Relaxed structures: Fm-3m BaF2(111) on R-3 BaSnF6(11-20)

6 cells of BaF2(111) on 3 of BaSnF6(11-20), with [1-21] along [0001]; the film is strained by −2.9% and −2.9% in the plane and +2.6% along its normal. The learned potential PET-MAD placed the film on the substrate, for up to three pairs of terminations. DFT then relaxed up to 6 Å on each side of the interface, with the rest of the substrate held and the rest of the film rigid, and the same atoms of each slab alone.

The interface (51 Ba, 162 F and 15 Sn atoms), relaxed in r2SCAN+rVV10:
228
Lattice="3.6585 6.3382 0 -10.9806 6.3382 0 0 0 53.76" pbc="T T F"
F 0.851 2.129 7.26
F -5.25 8.467 7.26
F -0.37 8.467 7.26
F -6.449 3.863 7.568
F -1.569 3.863 7.568
F -7.67 10.201 7.568
F -3.837 4.99 8.246
F 1.042 4.99 8.246
F -5.059 11.329 8.246
Sn -3.077 3.184 8.61
Sn 1.802 3.184 8.61
Sn -4.299 9.522 8.61
Ba -6.084 6.325 8.832
Ba -1.204 6.325 8.832
Ba -7.305 12.664 8.832
F -2.262 1.412 9.048
F -8.363 7.75 9.048
F -3.484 7.75 9.048
F -4.569 2.666 9.819
F 0.311 2.666 9.819
F -5.79 9.004 9.819
F -2.153 4.037 10.17
F -8.254 10.375 10.17
F -3.374 10.375 10.17
F -9.478 5.479 10.93
F -4.598 5.479 10.93
F 0.281 5.479 10.93
F -0.87 0.502 11.351
F -6.971 6.84 11.351
F -2.091 6.84 11.351
F -9.217 8.132 12.001
F -4.337 8.132 12.001
F 0.543 8.132 12.001
Ba -0.621 3.169 12.366
Sn -8.54 6.334 12.447
Sn -3.66 6.334 12.447
Sn 1.22 6.334 12.447
Ba -6.721 9.507 12.366
Ba -1.842 9.507 12.366
F -2.982 4.525 12.847
F 1.898 4.525 12.847
F -4.203 10.863 12.847
F -5.235 5.825 13.518
F -0.356 5.825 13.518
F -6.456 12.163 13.518
F -1.488 0.873 13.934
F -7.589 7.211 13.934
F -2.71 7.211 13.934
F 0.878 2.297 14.59
F -5.223 8.635 14.59
F -0.343 8.635 14.59
F -6.356 3.682 15.005
F -1.476 3.682 15.005
F -7.577 10.02 15.005
F -8.609 4.983 15.676
F -3.729 4.983 15.676
F 1.15 4.983 15.676
Ba 0 0 16.091
Sn -3.05 3.169 16.091
Sn 1.829 3.169 16.091
Ba -6.101 6.338 16.091
Ba -1.221 6.338 16.091
Sn -4.272 9.507 16.091
F -8.472 7.694 16.507
F -3.593 7.694 16.507
F 1.287 7.694 16.507
F 0.255 2.656 17.178
F -5.846 8.994 17.178
F -0.966 8.994 17.178
F -6.979 4.042 17.593
F -2.099 4.042 17.593
F -8.2 10.38 17.593
F -4.613 5.466 18.25
F 0.267 5.466 18.25
F -5.834 11.804 18.25
F -0.866 0.513 18.665
F -6.967 6.851 18.665
F -2.087 6.851 18.665
F -3.119 1.814 19.336
F -9.22 8.152 19.336
F -4.34 8.152 19.336
Sn -8.536 6.341 19.732
Sn -3.669 6.341 19.748
Sn 1.22 6.348 19.74
Ba -5.489 3.169 19.784
Ba -0.617 3.186 19.752
Ba -6.707 9.507 19.791
F -2.994 4.535 20.163
F 1.935 4.565 20.185
F -4.207 10.877 20.174
F -5.233 5.831 20.843
F -6.445 12.166 20.811
F -0.319 5.812 20.852
F -1.497 0.909 21.228
F -7.622 7.191 21.265
F -2.719 7.191 21.254
F 0.976 2.465 21.877
F -0.311 8.591 21.939
F -5.26 8.597 21.996
F -1.55 3.678 22.281
F -2.756 9.927 22.348
F -7.547 10.146 22.468
F -3.88 4.908 23.121
F -4.962 11.259 23.122
F 1.18 5.096 23.193
Ba -10.906 6.462 23.302
Sn -3.057 3.144 23.449
Ba -1.22 6.33 23.432
Sn 1.841 3.257 23.474
Ba -6.246 6.309 23.494
Sn -4.275 9.42 23.503
F -8.438 7.781 23.834
F -2.279 1.39 23.947
F -3.622 7.593 23.907
F 0.27 2.628 24.427
F -0.931 8.834 24.509
F -5.866 9.017 24.585
F -2.019 4.125 24.795
F -6.941 4.008 24.927
F -8.449 10.256 25.213
F -10.417 6.083 25.696
F -7.41 6.442 26.038
F -0.554 6.35 26.028
F -4.135 4.441 26.545
F -4.126 8.435 26.596
F -0.582 2.152 26.868
Ba -9.111 8.242 27.142
Ba -5.303 10.643 27.114
Ba 1.948 6.345 27.222
Ba -1.687 8.599 27.225
Ba -1.689 4.306 27.415
Ba -5.309 6.45 27.516
F -6.705 8.654 28.141
F -2.979 2.078 28.244
F 0.894 4.206 28.168
F -6.645 4.334 28.267
F -10.248 6.229 28.34
F -2.812 6.461 28.347
F 1.939 6.357 29.927
F -9.032 8.434 29.903
F -5.351 10.575 29.937
F -1.683 4.26 30.03
F -1.697 8.537 29.966
F -5.365 6.408 30.07
Ba -2.926 2.135 30.935
Ba 0.765 4.234 30.914
Ba -10.243 6.359 30.94
Ba -6.608 8.523 30.923
Ba -6.6 4.255 30.957
Ba -2.898 6.397 30.988
F -0.481 2.149 31.908
F -4.141 4.262 31.908
F -7.802 6.374 31.908
F -0.482 6.374 31.908
F -4.142 8.487 31.908
F -7.802 10.6 31.908
F -2.921 2.148 33.646
F -6.581 4.261 33.646
F 0.738 4.261 33.646
F -10.241 6.374 33.646
F -2.922 6.374 33.646
F -6.582 8.486 33.646
Ba -0.481 2.148 34.601
Ba -4.141 4.261 34.601
Ba -7.802 6.374 34.601
Ba -0.482 6.374 34.601
Ba -4.142 8.487 34.601
Ba -7.802 10.599 34.601
F -1.701 4.262 35.556
F -5.362 6.374 35.556
F 1.958 6.374 35.556
F -9.022 8.487 35.556
F -1.702 8.487 35.556
F -5.362 10.6 35.556
F -0.481 2.148 37.294
F -4.141 4.261 37.294
F -7.802 6.374 37.294
F -0.482 6.374 37.294
F -4.142 8.486 37.294
F -7.802 10.599 37.294
Ba -1.702 4.261 38.249
Ba -5.362 6.374 38.249
Ba 1.958 6.374 38.249
Ba -9.022 8.487 38.249
Ba -1.702 8.487 38.249
Ba -5.363 10.599 38.249
F -2.921 2.149 39.204
F -6.581 4.262 39.204
F 0.738 4.262 39.204
F -10.241 6.374 39.204
F -2.922 6.374 39.204
F -6.582 8.487 39.204
F -1.702 4.261 40.942
F -5.362 6.374 40.942
F 1.958 6.374 40.942
F -9.022 8.486 40.942
F -1.702 8.486 40.942
F -5.363 10.599 40.942
Ba -2.921 2.151 41.908
Ba -6.582 4.263 41.908
Ba 0.738 4.263 41.908
Ba -10.242 6.376 41.908
Ba -2.922 6.376 41.908
Ba -6.583 8.489 41.908
F -0.482 2.148 42.877
F -4.142 4.26 42.877
F -7.802 6.373 42.877
F -0.483 6.373 42.877
F -4.143 8.486 42.877
F -7.803 10.598 42.877
F -2.92 2.15 44.579
F -6.581 4.263 44.579
F 0.739 4.263 44.579
F -10.241 6.376 44.579
F -2.921 6.375 44.579
F -6.581 8.488 44.579
Ba -0.48 2.151 45.553
Ba -4.141 4.264 45.553
Ba -7.801 6.376 45.553
Ba -0.481 6.376 45.553
Ba -4.141 8.489 45.553
Ba -7.802 10.602 45.553
F -1.703 4.261 46.465
F -5.363 6.374 46.465
F 1.957 6.374 46.465
F -9.023 8.486 46.465
F -1.704 8.486 46.465
F -5.364 10.599 46.465

The strained slab of Fm-3m BaF2(111) alone (36 Ba and 72 F atoms), relaxed in r2SCAN+rVV10:
108
Lattice="3.6585 6.3382 0 -10.9806 6.3382 0 0 0 33.6" pbc="T T F"
F -0.488 2.149 6.763
F -4.147 4.261 6.764
F -7.808 6.375 6.761
F -0.489 6.374 6.762
F -4.149 8.487 6.762
F -7.81 10.6 6.761
Ba -1.709 4.26 7.672
Ba -5.37 6.372 7.673
Ba 1.949 6.372 7.673
Ba -9.03 8.484 7.673
Ba -1.709 8.485 7.675
Ba -5.371 10.598 7.671
F -2.927 2.146 8.648
F -6.589 4.26 8.647
F 0.731 4.258 8.646
F -10.248 6.37 8.646
F -2.929 6.372 8.647
F -6.59 8.485 8.646
F -1.707 4.262 10.348
F -5.369 6.375 10.348
F 1.952 6.374 10.347
F -9.028 8.486 10.347
F -1.707 8.487 10.348
F -5.368 10.6 10.348
Ba -2.927 2.147 11.317
Ba -6.588 4.26 11.318
Ba 0.732 4.26 11.319
Ba -10.247 6.372 11.317
Ba -2.93 6.372 11.319
Ba -6.589 8.485 11.317
F -0.487 2.148 12.283
F -4.147 4.261 12.283
F -7.807 6.373 12.283
F -0.487 6.373 12.283
F -4.148 8.486 12.283
F -7.808 10.599 12.283
F -2.926 2.147 14.02
F -6.587 4.26 14.02
F 0.733 4.26 14.02
F -10.247 6.373 14.02
F -2.927 6.373 14.02
F -6.588 8.485 14.02
Ba -0.487 2.147 14.976
Ba -4.147 4.26 14.976
Ba -7.807 6.373 14.976
Ba -0.487 6.373 14.976
Ba -4.148 8.486 14.976
Ba -7.808 10.598 14.976
F -1.707 4.261 15.931
F -5.367 6.373 15.931
F 1.952 6.373 15.931
F -9.027 8.486 15.931
F -1.708 8.486 15.931
F -5.368 10.599 15.931
F -0.487 2.147 17.668
F -4.147 4.26 17.668
F -7.807 6.373 17.668
F -0.487 6.373 17.668
F -4.148 8.485 17.668
F -7.808 10.598 17.668
Ba -1.707 4.26 18.624
Ba -5.367 6.373 18.624
Ba 1.952 6.373 18.624
Ba -9.027 8.486 18.624
Ba -1.708 8.486 18.624
Ba -5.368 10.598 18.624
F -2.926 2.148 19.578
F -6.587 4.261 19.578
F 0.733 4.261 19.578
F -10.247 6.373 19.578
F -2.927 6.373 19.578
F -6.587 8.486 19.578
F -1.707 4.26 21.316
F -5.367 6.373 21.316
F 1.952 6.373 21.316
F -9.027 8.485 21.316
F -1.708 8.485 21.316
F -5.368 10.598 21.316
Ba -2.927 2.15 22.282
Ba -6.587 4.262 22.282
Ba 0.732 4.262 22.282
Ba -10.247 6.375 22.282
Ba -2.928 6.375 22.282
Ba -6.588 8.488 22.282
F -0.487 2.147 23.252
F -4.148 4.259 23.252
F -7.808 6.372 23.252
F -0.488 6.372 23.252
F -4.148 8.485 23.252
F -7.809 10.598 23.252
F -2.926 2.149 24.953
F -6.586 4.262 24.953
F 0.734 4.262 24.953
F -10.246 6.375 24.953
F -2.927 6.375 24.953
F -6.587 8.487 24.953
Ba -0.486 2.15 25.927
Ba -4.146 4.263 25.927
Ba -7.806 6.375 25.927
Ba -0.487 6.375 25.927
Ba -4.147 8.488 25.927
Ba -7.807 10.601 25.927
F -1.708 4.26 26.839
F -5.368 6.373 26.839
F 1.951 6.373 26.839
F -9.029 8.486 26.839
F -1.709 8.486 26.839
F -5.369 10.598 26.839
